Relaxed surfaces of KBiTiO4 (P21/c)

Miller indices refer to the conventional cell with roughly a = 13.5 Å, b = 5.4 Å, c = 5.5 Å, beta = 88.5°. A slab's termination, or an adsorbate's site, needn't be the most stable one. Unless it was free, the lattice is the bulk crystal's, which may come from another functional.

A (100) slab (4 Bi, 4 K, 16 O and 4 Ti atoms), relaxed in r2SCAN+rVV10:
28
Lattice="5.4506 0 0 0 5.4561 0 0 0 26.4519" pbc="T T F"
K 1.413 0.042 7.777
K 4.139 2.686 7.777
O 1.411 2.795 7.98
O 4.136 5.39 7.98
Ti 1.411 2.778 9.705
Ti 4.137 5.406 9.705
O 2.627 1.292 10.057
O 5.352 1.436 10.057
O 0.02 4.101 10.162
O 2.745 4.084 10.162
Bi 1.67 0.168 11.796
Bi 4.395 2.56 11.796
O 3.824 0.408 12.293
O 1.099 2.32 12.293
O 4.566 3.136 14.159
O 1.841 5.048 14.159
Bi 1.27 2.896 14.656
Bi 3.995 5.288 14.656
O 0.195 1.356 16.29
O 2.92 1.373 16.29
O 0.313 4.02 16.395
O 3.039 4.164 16.395
Ti 1.529 0.05 16.747
Ti 4.254 2.678 16.747
O 1.53 0.067 18.472
O 4.255 2.662 18.472
K 1.527 2.77 18.675
K 4.252 5.414 18.675

A (100) slab (8 Bi, 8 K, 32 O and 8 Ti atoms), relaxed in r2SCAN+rVV10 with the first 32 atoms held:
56
Lattice="5.4506 0 0 0 5.4561 0 0 0 39.8498" pbc="T T F"
O 3.83 0.398 12.292
O 1.105 2.33 12.292
O 4.561 3.126 14.16
O 1.836 5.058 14.16
Bi 1.275 2.898 14.654
Bi 4 5.286 14.654
O 0.204 1.365 16.28
O 2.93 1.363 16.28
O 0.297 4.035 16.386
O 3.023 4.149 16.386
Ti 1.528 0.052 16.736
Ti 4.254 2.676 16.736
O 1.531 0.075 18.465
O 4.257 2.653 18.465
K 1.53 2.782 18.672
K 4.255 5.402 18.672
K 1.518 0.054 21.178
K 4.243 2.674 21.178
O 1.516 2.803 21.385
O 4.242 5.381 21.385
Ti 1.519 2.78 23.114
Ti 4.245 5.404 23.114
O 2.75 1.307 23.464
O 0.025 1.421 23.464
O 0.118 4.091 23.57
O 2.843 4.093 23.57
Bi 1.773 0.17 25.196
Bi 4.498 2.558 25.196
O 3.937 0.398 25.69
O 1.212 2.33 25.69
O 4.668 3.126 27.557
O 1.943 5.058 27.557
K 1.413 0.043 7.782
K 4.139 2.685 7.782
O 1.411 2.796 7.986
O 4.136 5.388 7.986
Ti 1.412 2.778 9.712
Ti 4.137 5.406 9.712
O 2.63 1.294 10.062
O 5.356 1.435 10.062
O 0.019 4.099 10.169
O 2.744 4.085 10.169
Bi 1.671 0.169 11.799
Bi 4.396 2.56 11.799
Bi 1.377 2.897 28.05
Bi 4.102 5.288 28.05
O 0.304 1.357 29.68
O 3.029 1.371 29.68
O 0.417 4.022 29.788
O 3.143 4.163 29.788
Ti 1.636 0.05 30.138
Ti 4.361 2.678 30.138
O 1.637 0.068 31.864
O 4.362 2.66 31.864
K 1.634 2.771 32.068
K 4.36 5.413 32.068
